Relaxed structures: AuHf on amorphous SiO2

The learned potential PET-MAD made the oxide and the electrode by melting and quenching. DFT then relaxed the atoms toward forces of 0.1 eV/Å.

A periodic stack of oxide and electrode (Au31Hf31O68Si34), relaxed in r2SCAN:
164
Lattice="10.5 0 0 0 10.5 0 0 0 25.9122" pbc="T T T"
Si 5.192 1.125 0.091
O 3.705 1.739 0.127
Si 1.915 7.44 0.093
O 5.07 10.002 0.13
O 1.497 5.886 0.395
O 8.009 3.446 0.571
O 8.465 8.818 0.612
O 6.1 7.61 0.669
Si 4.731 8.521 0.71
Si 2.533 2.578 0.832
O 1.373 8.515 1.187
O 6.15 1.617 1.312
Si 7.45 7.956 1.53
O 1.606 1.581 1.697
Si 7.562 2.332 1.68
O 3.222 3.661 1.823
O 8.703 1.208 1.976
O 8.272 6.711 2.215
O 4.328 8.753 2.275
O 6.884 8.722 2.839
Si 1.151 8.922 2.755
O 10.108 9.488 2.851
O 7.274 3.085 3.108
Si 9.391 0.413 3.224
Si 1.583 1.274 3.286
Si 3.327 3.728 3.431
O 2.032 10.187 3.364
O 1.481 7.53 3.529
Si 5.396 9.003 3.461
O 0.064 1.36 3.837
O 3.063 5.277 3.833
Si 8.365 6.303 3.784
O 4.808 3.336 3.92
O 5.595 0.034 3.962
O 2.404 2.488 4.015
O 9.17 4.87 4.041
O 8.279 0.185 4.348
Si 6.305 3.123 4.374
O 6.92 6.274 4.496
Si 2.163 6.448 4.537
O 4.999 8.138 4.725
O 9.353 7.051 4.909
Si 6.824 0.263 5.005
O 1.042 5.505 5.236
Si 9.957 5.562 5.326
O 6.559 1.84 5.4
O 6.622 4.116 5.632
O 2.863 7.287 5.704
Si 6.681 5.752 6.073
Si 4.392 7.666 6.18
O 5.031 6.058 6.295
O 6.764 9.848 6.286
O 9.615 4.84 6.741
Hf 6.554 2.839 7.442
Hf 0.384 3.508 7.87
Hf 5.995 9.42 8.033
Au 4.651 1.282 8.44
Au 2.894 4.436 8.357
Hf 5.411 6.359 8.438
Hf 8.278 5.194 8.525
Au 8.655 2.378 8.832
Au 2.867 7.269 8.921
Au 0.606 0.964 9.166
Au 0.549 5.961 9.279
Au 8.414 10.242 9.278
Hf 2.897 9.909 9.489
Au 7.683 7.601 9.586
Au 5.335 3.941 9.683
Hf 2.873 2.363 10.211
Hf 10.426 8.607 10.178
Hf 6.456 1.21 10.525
Au 5.139 8.452 10.581
Au 0.17 3.522 10.744
Hf 2.859 5.357 11.106
Au 7.805 3.616 11.299
Hf 9.468 6.13 11.469
Hf 9.533 1.134 11.705
Hf 6.149 5.789 11.651
Au 1.599 0.188 11.808
Au 2.422 8.021 11.796
Hf 7.555 9.065 12.028
Au 4.786 2.824 12.259
Hf 4.355 10.487 12.542
Hf 1.834 2.856 12.893
Au 5.014 7.822 13.337
Hf 0.194 8.678 13.279
Au 1.105 5.981 13.47
Hf 7.116 1.293 13.621
Hf 9.463 3.829 13.632
Au 7.896 6.798 13.633
Au 3.84 5.074 13.753
Au 6.734 4.03 14.071
Au 2.334 0.081 14.571
Au 8.591 9.393 14.677
Hf 10.27 1.235 14.811
Hf 4.234 2.391 14.997
Hf 2.898 7.688 15.04
Hf 5.455 9.703 15.447
Hf 5.955 6.265 15.459
Hf 1.26 4.047 15.593
Hf 9.637 6.674 15.764
Hf 8.587 3.366 16.46
Au 7.839 0.753 16.603
Au 3.48 5.456 16.683
Au 5.802 3.873 16.879
Au 7.311 8.415 17.058
Hf 2.752 10.189 17.184
Au 0.832 1.824 17.345
Au 1.456 7.562 17.281
Au 5.102 1.182 17.406
Hf 9.979 9.499 17.51
Au 7.789 5.776 17.625
Au 0.051 4.93 17.848
Hf 4.723 7.532 17.982
Hf 3.285 3.156 18.07
O 2.583 10.318 19.424
O 10.178 9.23 19.471
Si 5.745 0.941 19.644
O 5.111 6.723 19.825
Si 3.765 9.122 19.858
O 7.303 0.577 20.045
O 2.698 2.38 20.134
O 4.265 4.252 20.096
O 5.015 10.09 20.234
Si 2.206 0.885 20.607
O 5.319 2.04 20.846
Si 4.782 5.617 20.911
O 0.698 0.631 20.999
Si 4.02 2.923 21.048
Si 10.383 9.695 20.986
O 3.251 8.697 21.384
Si 7.526 10.364 21.465
O 6.797 8.921 21.705
O 9.06 10.114 21.743
O 3.173 0.715 21.899
O 5.993 5.136 21.949
O 3.519 5.887 21.938
O 0.523 8.634 22.068
O 3.489 3.341 22.498
O 7.107 0.878 22.643
Si 3.414 9.758 22.617
Si 3.304 4.826 23.162
Si 6.183 8.648 23.169
O 4.836 9.558 23.346
O 5.775 7.145 23.487
Si 5.978 5.556 23.555
Si 0.824 8.87 23.652
O 2.202 9.737 23.701
O 1.849 4.982 23.828
O 8.226 2.888 23.92
Si 7.371 1.525 24.066
O 4.577 4.974 24.183
O 7.377 8.943 24.203
O 10.036 9.461 24.436
O 7.269 5.173 24.476
O 1.224 7.585 24.543
O 5.883 1.723 24.675
Si 8.377 4.076 25.006
O 9.894 4.694 25.023
O 8.212 0.642 25.15
Si 8.562 9.565 25.08
Si 1.023 4.75 25.219
O 1.54 3.305 25.719
O 3.527 7.714 25.906

A periodic stack of oxide and electrode (Au31Hf31O68Si34), relaxed in r2SCAN:
164
Lattice="10.5 0 0 0 10.5 0 0 0 27.19" pbc="T T T"
O 3.548 0.058 0.317
O 1.326 5.847 0.31
O 2.693 3.564 0.712
O 5.231 8.606 1.076
Si 6.638 7.832 1.176
O 10.012 7.571 1.339
O 7.806 8.878 1.535
Si 4.216 9.765 1.535
Si 0.454 6.285 1.609
O 1.63 1.385 2.001
O 10.077 4.968 2.002
Si 2.47 2.795 2.142
O 9.982 10.163 2.117
Si 9.259 8.717 2.225
O 2.973 8.954 2.207
O 5.042 0.339 2.427
O 6.53 6.695 2.361
Si 0.275 0.906 2.797
O 1.438 6.811 2.806
O 9.908 2.305 2.908
O 3.847 2.541 2.932
O 4.005 6.607 3.043
O 1.581 3.757 3.088
Si 10.463 3.836 3.119
Si 2.761 7.651 3.143
Si 4.692 1.354 3.644
Si 5.478 7.002 3.552
O 9.059 8.177 3.75
O 5.59 8.634 3.923
O 0.69 0.284 4.239
O 5.91 2.03 4.462
O 10.021 4.465 4.503
O 3.782 0.434 4.645
O 2.774 8.279 4.639
O 5.75 6.643 5.149
O 7.461 4.165 5.154
Si 8.925 8.019 5.368
Si 3.283 9.611 5.397
Si 5.933 8.263 5.497
Si 8.91 4.761 5.623
Si 6.813 2.721 5.657
O 8.954 6.421 5.777
Si 0.505 10.379 5.806
O 7.454 8.602 5.874
O 8.071 1.735 5.985
O 10.059 9.034 5.978
O 4.673 9.086 6.307
O 2.031 10.009 6.335
O 0.004 1.208 6.545
O 9.393 3.788 6.869
O 6.018 2.956 7.032
Si 9.231 2.092 7.134
Au 1.005 4.205 8.302
Hf 4.489 9.649 8.477
Au 5.207 5.907 8.613
Au 9.207 6.716 8.874
Hf 6.122 3.042 9.035
Au 6.817 8.323 9.227
Au 8.79 1.55 9.415
Au 3.776 1.54 9.606
Hf 1.445 6.981 9.562
Au 2.014 9.699 9.596
Hf 3.192 4.44 9.783
Hf 9.563 9.241 10.072
Hf 0.918 1.671 10.245
Hf 6.586 0.25 10.633
Hf 10.198 4.576 10.646
Hf 7.147 5.763 10.59
Hf 4.162 7.494 10.556
Hf 7.933 2.883 11.72
Au 4.168 10.229 11.921
Hf 4.941 2.496 11.977
Au 10.106 7.113 11.998
Au 9.585 0.501 12.132
Au 2.318 3.146 12.127
Au 7.746 8.662 12.181
Hf 1.678 8.943 12.234
Hf 2.229 5.896 12.269
Au 5.199 5.58 12.516
Au 10.436 4.141 13.316
Hf 8.094 5.835 13.457
Hf 5.013 8.209 13.468
Hf 6.784 0.392 13.723
Hf 1.314 1.329 13.891
Au 6.384 3.467 14.128
Hf 9.76 9.338 14.367
Au 8.929 1.98 14.521
Au 4.122 0.616 14.697
Hf 3.552 3.687 14.793
Au 3.352 6.559 14.769
Au 7.332 8.017 14.884
Hf 0.447 6.386 14.959
Hf 2.207 9.123 15.311
Au 8.745 4.619 15.842
Au 0.989 3.412 15.856
Hf 5.879 5.627 16.017
Hf 6.066 1.994 16.399
Au 7.933 10.272 16.425
Au 0.205 0.66 16.558
Hf 5.333 8.671 16.8
Hf 2.795 1.46 16.942
Au 0.278 8.317 17.2
Hf 8.294 7.1 17.256
Hf 3.078 6.341 17.392
Au 4.283 3.867 17.616
Au 0.349 5.574 17.558
Au 2.895 9.198 17.983
Hf 9.749 2.856 18.114
Au 7.115 4.064 18.053
Au 4.989 0.437 18.453
Au 7.536 1.398 18.851
Hf 5.722 6.373 18.944
Hf 9.599 10.171 18.865
Au 7.064 8.886 18.997
O 10.252 4.027 19.677
Si 0.564 1.444 20.417
O 2.204 1.604 20.631
O 0.15 10.252 20.841
O 4.731 0.723 21.087
O 5.82 5.408 21.066
Si 9.877 3.818 21.224
O 8.245 3.83 21.367
Si 3.543 1.835 21.474
O 4.097 3.358 21.481
O 10.431 7.629 21.505
O 10.482 2.378 21.661
Si 7.253 4.96 21.903
Si 0.058 9.16 22.068
Si 4.891 4.54 22.224
O 10.433 5.033 22.191
O 8.143 6.274 22.186
Si 9.758 6.477 22.454
Si 4.65 0.095 22.606
O 3.993 9.118 22.765
O 9.194 9.383 22.938
O 3.495 1.235 23.018
O 6.291 4.242 23.038
O 1.361 9.325 23.007
O 3.893 5.329 23.183
O 6.018 0.207 23.454
Si 2.711 8.856 23.756
O 9.876 7.104 23.975
O 2.601 7.3 24.174
Si 8.962 8.442 24.263
O 7.471 7.844 24.422
O 10.165 1.488 24.575
Si 3.65 6.135 24.578
O 5.045 6.834 25.04
Si 6.118 0.3 25.081
O 2.997 9.686 25.101
O 7.583 0.89 25.488
Si 6.281 7.765 25.512
O 9.348 9.458 25.483
Si 9.187 0.593 25.591
O 4.815 1.146 25.564
O 3.031 5.124 25.692
O 5.88 9.324 25.712
O 2.113 1.487 25.843
Si 0.595 2.024 25.854
Si 3.366 0.49 25.981
O 0.786 3.625 26.093
Si 1.97 4.533 26.79
O 10.023 1.238 26.881
O 6.857 7.167 26.908

A periodic stack of oxide and electrode (Au31Hf31O68Si34), relaxed in r2SCAN:
164
Lattice="10.5 0 0 0 10.5 0 0 0 27.4542" pbc="T T T"
O 3.91 3.183 0.102
O 3.12 10.246 0.114
O 3.438 7.665 0.292
Si 2.847 6.184 0.419
Si 1.583 10.428 0.583
O 0.479 2.918 0.701
O 1.248 6.356 0.71
Si 0.192 7.598 0.678
O 0.993 8.972 0.853
O 6.327 9.244 1.343
O 3.597 5.314 1.576
Si 3.785 3.689 1.651
O 1.442 0.804 1.923
O 9.612 7.577 1.874
Si 1.074 2.372 2.125
O 5.114 3.088 2.32
O 2.462 3.146 2.42
O 6.924 1.062 2.597
Si 6.699 9.938 2.753
Si 6.132 2.313 3.293
O 10.449 2.506 3.274
O 8.091 9.236 3.317
Si 9.27 8.079 3.376
O 5.313 9.784 3.627
O 7.083 3.465 3.919
O 8.683 6.788 4.147
O 0.21 8.406 4.158
O 5.326 1.642 4.542
Si 4.505 0.237 4.699
O 2.917 0.714 4.679
O 10.285 4.65 4.706
O 4.296 4.769 4.653
Si 10.259 3.028 4.806
O 2.104 6.428 4.864
Si 9.356 5.851 5.281
Si 1.07 7.624 5.346
Si 7.502 3.668 5.483
Si 3.55 6.004 5.487
O 1.023 2.431 5.602
O 8.828 2.67 5.553
O 4.304 7.385 5.824
Si 2.341 1.571 5.981
Si 4.489 3.852 6.049
O 8.074 5.12 5.957
O 10.366 6.814 6.149
O 4.537 9.93 6.089
O 2.023 8.601 6.247
O 6.083 3.55 6.322
O 3.585 2.562 6.351
Si 3.707 8.652 6.726
O 3.683 5.067 6.873
O 1.982 0.73 7.308
Au 7.844 7.555 8.84
Hf 1.46 10.065 8.828
Au 6.812 4.816 8.952
Au 0.368 7.248 9.048
Au 4.121 9.001 9.08
Au 6.558 2.112 9.414
Au 3.939 4.671 9.352
Au 9.243 0.438 9.839
Au 0.02 3.133 9.834
Hf 6.741 9.799 10.04
Hf 3.745 1.32 10.181
Hf 5.456 6.899 10.266
Hf 8.957 5.536 10.392
Hf 2.114 6.119 10.848
Hf 10.263 8.694 11.232
Au 2.431 3.373 11.545
Hf 5.342 3.876 11.515
Hf 0.938 1.02 11.626
Hf 8.352 2.659 11.593
Hf 2.892 9.214 11.633
Au 7.603 7.72 11.843
Au 5.845 1.009 11.928
Au 10.476 4.618 12.502
Au 4.155 6.574 12.668
Hf 8.612 0.108 13.033
Hf 7.706 5.097 13.2
Au 1.181 7.205 13.206
Hf 3.495 1.222 13.41
Hf 5.939 9.274 13.515
Hf 9.095 7.851 14.143
Au 5.122 4.328 14.202
Hf 2.358 4.372 14.244
Hf 0.777 10.062 14.272
Hf 6.688 2.058 14.393
Hf 9.827 2.49 14.401
Au 3.313 8.738 14.419
Au 10.172 5.253 15.17
Hf 4.58 6.566 15.587
Au 2.722 2.008 15.846
Au 6.826 7.999 15.846
Au 7.275 5.076 16.001
Hf 1.541 7.16 15.966
Hf 8.299 10.395 15.977
Hf 4.557 10.237 16.241
Au 0.133 1.388 16.762
Hf 4.788 3.555 16.86
Hf 9.055 6.919 17.143
Au 0.117 9.151 17.067
Hf 1.222 4.043 17.205
Au 6.423 1.437 17.363
Hf 8.514 3.155 17.713
Au 3.168 5.936 17.943
Au 2.363 0.004 18.195
Au 6.59 9.331 18.333
Hf 6.044 6.158 18.405
Au 4.093 8.368 18.89
Au 3.216 3.003 18.989
Au 10.094 5.365 18.979
Hf 1.351 7.812 19.092
O 9.187 2.022 19.201
Au 6.159 3.536 19.431
Hf 4.763 0.66 19.519
Au 8.257 7.534 19.605
Si 9.747 1.971 20.686
O 0.164 3.327 20.861
O 0.202 0.675 21.064
O 0.754 8.409 21.271
O 5.061 0.53 21.446
Si 7.079 2.984 21.533
O 8.492 2.129 21.735
O 1.206 5.689 21.691
Si 0.299 9.893 22.041
Si 0.421 4.289 22.102
Si 1.097 7.157 22.375
O 9.306 9.693 22.587
O 9.562 4.768 22.902
Si 5.261 0.145 22.992
O 6.596 3.336 23.063
O 2.479 7.587 23.071
O 1.258 3.397 23.162
O 1.442 9.97 23.209
O 6.732 9.993 23.219
O 4.114 9.602 23.425
O 10.395 7.16 23.453
Si 2.676 9.036 23.801
Si 8.24 9.882 23.782
O 5.074 1.438 23.964
Si 9.849 5.784 24.151
Si 5.872 2.778 24.406
O 8.628 0.687 24.658
O 8.374 8.609 24.74
Si 1.101 3.62 24.757
O 0.622 5.166 24.96
O 4.923 3.892 25.104
O 8.592 6.086 25.108
O 2.481 3.182 25.408
O 2.626 8.821 25.408
O 10.466 2.744 25.475
O 6.909 2.406 25.585
Si 8.534 7.519 25.895
Si 7.872 1.197 26.006
Si 3.688 3.937 26.142
O 5.106 9.001 26.359
O 3.194 5.446 26.463
O 7.13 10.439 26.648
O 9.923 7.625 26.711
Si 3.559 8.921 26.743
O 0.763 0.654 26.847
Si 10.419 2.032 26.917
O 7.307 7.731 26.914
O 8.866 1.715 27.158
Si 6.473 9.095 27.206

A periodic stack of oxide and electrode (Au31Hf31O68Si34), relaxed in r2SCAN:
164
Lattice="10.5 0 0 0 10.5 0 0 0 26.6031" pbc="T T T"
Si 1.278 2.111 0.004
Si 7.302 3.901 0.145
O 3.252 8.522 0.146
O 6.006 4.861 0.186
O 10.424 2.62 0.736
Si 4.499 5.223 0.651
O 7.042 2.494 0.887
O 8.589 4.555 0.872
O 2.501 2.028 1.02
O 8.083 8.763 1.034
O 0.605 5.076 1.416
Si 9.942 3.952 1.527
O 4.428 6.601 1.495
O 3.982 4.064 1.626
Si 3.352 7.802 1.621
O 4.896 1.597 1.978
Si 3.603 2.569 2.054
O 1.901 7.256 2.073
Si 6.393 2.103 2.306
O 9.75 7.125 2.329
Si 8.977 8.54 2.362
Si 0.654 6.324 2.459
O 10.141 9.656 2.493
O 3.838 8.846 2.733
O 7.323 1.007 3.057
O 9.736 3.67 3.119
O 6.276 3.421 3.289
O 1.056 1.097 3.387
O 3.088 2.638 3.579
O 7.996 8.775 3.62
O 0.75 5.648 3.943
Si 0.139 10.361 3.85
Si 4.388 9.015 4.242
O 4.772 0.076 4.413
Si 10.48 4.29 4.446
Si 1.911 1.976 4.453
O 5.64 8.02 4.481
Si 7.951 1.015 4.572
O 7.888 6.473 4.634
O 9.413 0.449 4.706
Si 7.229 7.941 4.771
Si 6.507 3.305 4.898
O 0.89 9.393 4.902
O 1.009 3.191 5.049
O 7.935 2.551 5.071
O 3.277 8.777 5.388
O 5.34 2.383 5.538
O 6.967 0.286 5.63
O 2.383 0.927 5.598
O 9.445 4.667 5.635
Si 5.411 0.773 5.725
O 6.663 4.645 5.752
Si 8.08 5.526 5.958
Si 2.106 9.802 5.957
O 7.529 8.342 6.313
O 4.814 0.333 7.138
Au 5.601 5.32 8.099
Au 0.239 7.512 8.068
Hf 7.818 7.539 8.056
Au 2.967 6.172 8.187
Au 2.194 9.624 8.37
Au 7.78 0.472 8.596
Hf 8.422 4.477 8.687
Au 10.088 2.07 8.931
Au 0.794 4.673 8.989
Hf 4.791 0.458 9.075
Au 5.07 8.144 9.145
Au 2.32 1.828 9.446
Au 6.092 2.88 9.425
Hf 10.323 9.725 9.645
Hf 3.734 4.209 10.038
Hf 9.707 6.53 10.344
Hf 6.409 5.993 10.51
Hf 2.487 7.697 10.522
Au 7.861 8.774 10.632
Hf 8.076 1.655 10.977
Hf 0.552 3.256 11.446
Hf 2.435 0.032 11.58
Au 8.424 4.318 11.686
Au 5.467 0.956 11.77
Hf 5.091 8.721 11.909
Au 1.643 5.761 12.229
Au 10.109 0.579 12.314
Au 3.078 2.8 12.345
Au 5.831 3.651 12.27
Hf 0.064 8.393 12.476
Hf 4.243 5.775 12.845
Au 7.479 6.89 12.808
Hf 7.706 9.789 13.357
Hf 9.888 5.566 13.678
Hf 2.756 8.423 13.751
Hf 9.36 2.639 14.086
Au 1.753 1.095 14.17
Hf 4.562 0.167 14.365
Au 6.835 1.798 14.462
Hf 7.003 4.691 14.714
Hf 5.683 7.848 14.724
Au 4.437 3.189 14.848
Hf 1.742 3.964 14.823
Au 8.783 7.666 15.19
Hf 10.486 9.861 15.258
Au 3.692 6.059 15.713
Hf 1.166 6.974 15.949
Hf 6.941 10.007 16.303
Au 0.07 2.145 16.513
Hf 9.728 4.738 16.487
Hf 2.569 1.145 16.819
Hf 3.898 8.948 16.86
Hf 7.764 2.343 17.032
Hf 4.801 4.073 17.362
Au 5.739 7.001 17.413
Au 5.152 1.255 17.481
Au 7.375 4.916 17.749
Au 1.313 9.197 17.711
Au 9.225 10.405 17.728
Hf 8.534 7.515 17.819
Au 0.444 6.417 18.486
Au 6.439 9.338 18.803
O 4.613 4.082 19.518
O 2.35 2.211 20.404
O 7.247 3.003 20.481
O 10.073 3.204 20.61
Si 3.446 3.453 20.59
Si 5.904 3.922 20.712
O 2.17 4.484 20.871
Si 1.141 3.176 21.09
Si 8.663 2.584 21.242
O 8.916 0.979 21.285
O 6.273 5.38 21.301
O 8.36 7.041 21.388
O 10.322 9.144 21.37
O 4.707 3.213 21.635
Si 9.408 8.015 22.164
Si 9.566 10.359 22.247
Si 7.144 6.356 22.265
O 1.07 2.821 22.666
O 8.372 3.03 22.751
O 8.546 9.237 22.896
O 6.308 7.552 22.969
O 10.245 7.106 23.207
O 7.803 5.487 23.449
O 10.395 0.499 23.489
O 2.127 4.914 23.717
Si 8.484 4.11 23.94
Si 1.051 3.741 23.994
O 10.051 4.3 24.237
O 2.966 7.304 24.337
O 4.63 9.294 24.334
Si 5.978 8.321 24.364
Si 0.052 7.439 24.782
O 0.785 8.885 24.788
Si 2.42 5.918 24.939
Si 0.153 10.353 24.979
O 7.101 9.124 25.145
O 7.682 3.573 25.212
O 1.579 3.072 25.344
Si 3.898 8.191 25.309
O 0.957 6.338 25.525
O 5.293 7.297 25.452
O 9.16 7.571 25.585
O 9.274 10.236 25.799
O 1.15 0.673 25.907
O 3.422 5.312 26.034
Si 8.385 8.919 26.068

A periodic stack of oxide and electrode (Au31Hf31O68Si34), relaxed in r2SCAN:
164
Lattice="10.5 0 0 0 10.5 0 0 0 26.6288" pbc="T T T"
O 5.636 4.336 0.145
Si 0.731 5.897 0.43
O 1.359 1.616 0.5
Si 0.397 2.938 0.62
O 7.419 9.294 0.82
O 4.737 7.831 1
O 0.888 4.404 1.054
O 0.952 9.57 1.141
Si 5.558 4.965 1.618
O 0.463 7.01 1.582
O 9.736 2.625 1.726
O 6.773 6.103 1.788
O 4.153 5.629 2.102
Si 1.13 8.355 2.218
Si 4.122 7.256 2.38
Si 7.57 9.655 2.362
O 8.994 10.407 2.534
O 2.66 7.927 2.598
O 6.277 0.021 2.801
O 6.237 4.04 2.819
O 8.884 4.864 2.871
Si 9.592 3.442 3.11
Si 7.349 5.24 3.066
O 7.56 8.418 3.435
O 0.367 8.906 3.562
O 5.056 7.568 3.702
O 0.662 1.036 3.777
O 0.52 3.666 3.813
Si 10.079 10.329 3.751
O 4.244 1.045 4.064
Si 5.699 0.433 4.247
O 8.721 2.622 4.184
O 7.135 6.059 4.448
Si 6.543 7.587 4.381
Si 0.967 2.379 4.687
O 6.745 1.389 4.982
O 2.508 2.591 4.966
O 9.127 0.09 5.068
Si 8.315 1.502 5.264
O 5.483 9.727 5.327
Si 3.444 1.379 5.444
O 2.632 0.092 6.025
O 6.821 7.933 6.029
O 0.203 2.263 6.093
O 4.425 1.984 6.552
O 8.349 1.961 6.843
Si 5.902 9.239 6.849
Hf 8.094 6.922 7.497
O 6.945 10.416 7.527
Au 5.371 5.454 7.619
Hf 2.321 9.643 7.717
Au 2.614 6.712 7.85
Si 7.057 1.706 8.017
Hf 10.198 2.399 7.978
Au 0.02 7.942 8.244
Hf 4.552 2.826 8.297
Au 10.009 5.14 8.258
Au 2.089 4.195 8.729
Au 4.61 8.423 8.699
Au 1.978 1.408 9.152
Hf 7.427 4.274 9.319
Hf 6.958 9.857 9.674
Au 4.678 0.694 9.916
Au 6.924 7.104 9.869
Au 8.42 1.726 10
Hf 10.382 9.898 10.096
Hf 4.62 5.444 10.235
Hf 2.07 7.844 10.382
Hf 9.738 6.595 10.728
Hf 2.422 3.587 11.334
Au 0.356 1.744 11.497
Hf 5.715 2.883 11.518
Hf 2.714 0.136 11.64
Au 9.024 3.927 11.781
Hf 4.67 8.08 11.779
Au 8.157 8.678 11.803
Hf 7.068 5.751 12.32
Au 1.796 6.113 12.393
Au 5.767 0.021 12.54
Hf 8.449 0.862 12.604
Hf 0.529 8.93 12.967
Hf 4.378 5.278 13.296
Au 3.828 2.19 13.421
Hf 10.141 5.383 13.988
Hf 1.075 1.915 14.053
Au 8.807 7.8 14.269
Au 3.299 10.037 14.34
Hf 5.875 7.928 14.385
Au 8.911 2.867 14.552
Au 6.184 3.684 14.577
Au 2.323 4.419 14.93
Hf 2.8 7.34 14.92
Au 9.415 0.02 15.057
Hf 6.523 0.78 15.167
Au 7.685 5.98 15.978
Au 0.318 7.098 16.142
Hf 4.058 2.291 16.23
Hf 1.311 10.012 16.239
Hf 4.987 5.983 16.515
Hf 7.745 8.853 16.662
Hf 4.694 9.311 16.699
Au 1.19 2.265 16.762
Au 9.872 4.447 16.987
Hf 7.128 3.586 17.3
Au 8.776 1.234 17.564
Hf 1.971 5.265 17.613
Au 2.52 8.042 17.713
Hf 6.135 0.846 18.091
Au 3.212 0.561 18.259
Au 4.361 3.932 18.303
Au 5.943 7.742 18.512
Si 9.908 2.858 19.013
O 7.017 4.318 19.141
O 1.696 6.085 19.361
O 0.806 2.322 19.774
O 9.117 3.455 20.359
Si 7.764 4.341 20.571
Si 1.727 6.392 20.936
O 8.179 5.846 21.045
O 2.039 0.235 21.058
Si 1.025 1.544 21.178
O 2.255 7.943 21.173
O 9.134 8.328 21.25
O 10.076 0.747 21.414
O 2.652 5.2 21.564
O 0.253 6.246 21.562
O 6.762 3.696 21.686
Si 9.254 6.781 21.824
Si 1.958 9.35 21.942
Si 9.58 9.76 21.957
O 1.679 2.693 22.218
O 4.239 3.268 22.514
Si 2.743 3.931 22.582
O 0.475 9.268 22.647
O 8.183 10.098 22.695
Si 5.826 3.072 22.848
O 6.256 1.488 23.024
O 2.939 9.579 23.208
O 9.014 6.594 23.426
Si 7.531 0.708 23.66
O 8.704 1.78 24.018
O 2.529 4.717 24.04
O 6.092 3.796 24.261
O 1.975 7.452 24.283
Si 2.387 9.02 24.628
Si 2.72 6.108 24.879
Si 8.854 6.532 25.037
O 7.215 10.444 25.059
O 4.276 6.501 25.163
O 1.28 10.03 25.264
O 6.109 8.185 25.445
O 7.686 5.473 25.454
O 8.633 8.087 25.476
Si 9.018 2.041 25.581
Si 6.815 4.118 25.657
O 3.594 9.004 25.689
O 10.234 3.092 25.768
O 10.152 6.03 25.868
Si 7.391 9.043 25.866
Si 4.668 7.843 26.014
O 7.692 2.821 26.152
O 9.621 0.65 26.276
O 2.184 6.064 26.4
Si 0.683 0.193 26.625
